Relaxed structures from a DFT study of the recoil ejection of O from the surface of bare anatase TiO2(101)

They can include metastable forms, forms that only their symmetry keeps from distorting, and reference structures, such as a clean host or a free molecule. Many lattices were held, and may come from another functional. Learned potentials proposed many of the starting structures, and made any amorphous part.

A slab (96 O and 48 Ti atoms), relaxed in r2SCAN with the first 36 atoms held:
144
Lattice="11.3252 0 0 0 10.2475 0 0 0 26.8" pbc="T T F"
O 3.773 1.525 2
O 7.548 1.525 2
O 11.323 1.525 2
O 1.885 6.649 2
O 5.661 6.649 2
O 9.436 6.649 2
O 1.886 3.627 2.66
O 5.661 3.627 2.66
O 9.436 3.627 2.66
O 3.773 8.751 2.66
O 7.548 8.751 2.66
O 11.323 8.751 2.66
Ti 3.774 3.12 2.878
Ti 7.549 3.12 2.878
Ti 11.324 3.12 2.878
Ti 1.886 8.243 2.878
Ti 5.661 8.243 2.878
Ti 9.436 8.243 2.878
Ti 3.773 0.345 3.408
Ti 7.548 0.345 3.408
Ti 11.323 0.345 3.408
O 3.773 5.083 3.402
O 7.548 5.083 3.402
O 11.323 5.083 3.402
Ti 1.885 5.469 3.408
Ti 5.66 5.469 3.408
Ti 9.435 5.469 3.408
O 1.886 10.207 3.402
O 5.661 10.207 3.402
O 9.436 10.207 3.402
O 3.773 2.171 4.378
O 7.549 2.171 4.378
O 11.324 2.171 4.378
O 1.886 7.295 4.378
O 5.661 7.295 4.378
O 9.436 7.295 4.378
O 1.881 5.029 5.464
O 5.66 5.03 5.463
O 9.44 5.029 5.464
O 3.78 10.153 5.464
O 7.544 10.153 5.465
O 11.323 10.154 5.463
Ti 3.775 1.651 6.326
Ti 7.548 1.65 6.327
Ti 11.324 1.655 6.327
Ti 1.885 6.774 6.326
Ti 5.661 6.779 6.327
Ti 9.437 6.775 6.327
O 1.887 2.059 6.387
O 5.661 2.061 6.384
O 9.435 2.058 6.389
O 3.772 7.182 6.388
O 7.55 7.183 6.387
O 11.324 7.184 6.385
O 3.773 3.556 6.968
O 7.549 3.556 6.966
O 11.324 3.554 6.966
Ti 1.887 3.938 7.027
Ti 5.662 3.941 7.025
Ti 9.435 3.938 7.027
O 1.886 8.68 6.966
O 5.661 8.677 6.968
O 9.436 8.679 6.968
Ti -0.001 9.064 7.025
Ti 3.773 9.062 7.027
Ti 7.55 9.061 7.028
O 0 0.598 7.871
O 3.778 0.6 7.872
O 7.543 0.599 7.872
O 1.879 5.723 7.872
O 5.663 5.722 7.871
O 9.441 5.723 7.872
O 1.883 3.515 9.002
O 5.662 3.513 9.003
O 9.438 3.515 9.002
O -0.001 8.637 9.003
O 3.776 8.639 9.002
O 7.544 8.639 9.003
Ti 3.774 0.181 9.844
Ti 7.547 0.181 9.845
Ti 11.324 0.176 9.843
Ti 1.885 5.304 9.844
Ti 5.662 5.3 9.843
Ti 9.437 5.304 9.844
O 1.887 0.566 9.902
O 5.66 0.571 9.899
O 9.435 0.565 9.9
O 3.772 5.69 9.898
O 7.55 5.689 9.902
O 11.323 5.695 9.9
O 3.772 2.056 10.502
O 7.55 2.055 10.502
O 11.324 2.053 10.492
O 1.888 7.178 10.503
O 5.661 7.177 10.493
O 9.435 7.179 10.501
Ti 3.775 7.586 10.55
Ti 1.884 2.464 10.551
Ti 5.661 2.463 10.554
Ti 9.437 2.463 10.55
Ti 7.547 7.587 10.551
Ti 11.324 7.586 10.554
O 1.876 4.218 11.405
O 5.661 4.219 11.407
O 9.445 4.217 11.405
O 3.783 9.342 11.405
O 7.539 9.342 11.406
O 11.323 9.343 11.407
O 1.875 1.974 12.508
O 5.662 1.973 12.509
O 9.445 1.973 12.507
O 3.785 7.096 12.506
O 7.537 7.097 12.508
O 11.323 7.097 12.509
Ti 1.886 3.804 13.46
Ti 5.661 3.802 13.461
Ti 9.436 3.804 13.458
O 3.773 4.196 13.455
O 7.549 4.197 13.455
O 11.324 4.202 13.457
Ti 3.773 8.928 13.456
Ti 7.547 8.928 13.459
Ti 11.323 8.926 13.461
O 1.886 9.321 13.453
O 5.661 9.326 13.456
O 9.435 9.32 13.455
Ti 1.882 1.028 14.026
Ti 5.661 1.026 14.025
Ti 9.439 1.028 14.025
Ti 11.324 6.15 14.026
Ti 3.777 6.153 14.025
Ti 7.545 6.152 14.026
O 3.771 0.522 14.245
O 7.551 0.521 14.247
O 1.889 5.645 14.247
O 9.434 5.645 14.246
O 11.323 0.513 14.256
O 5.661 5.637 14.256
O 1.875 2.638 14.893
O 5.663 2.637 14.894
O 9.446 2.638 14.891
O -0.001 7.761 14.894
O 3.784 7.763 14.89
O 7.536 7.762 14.893
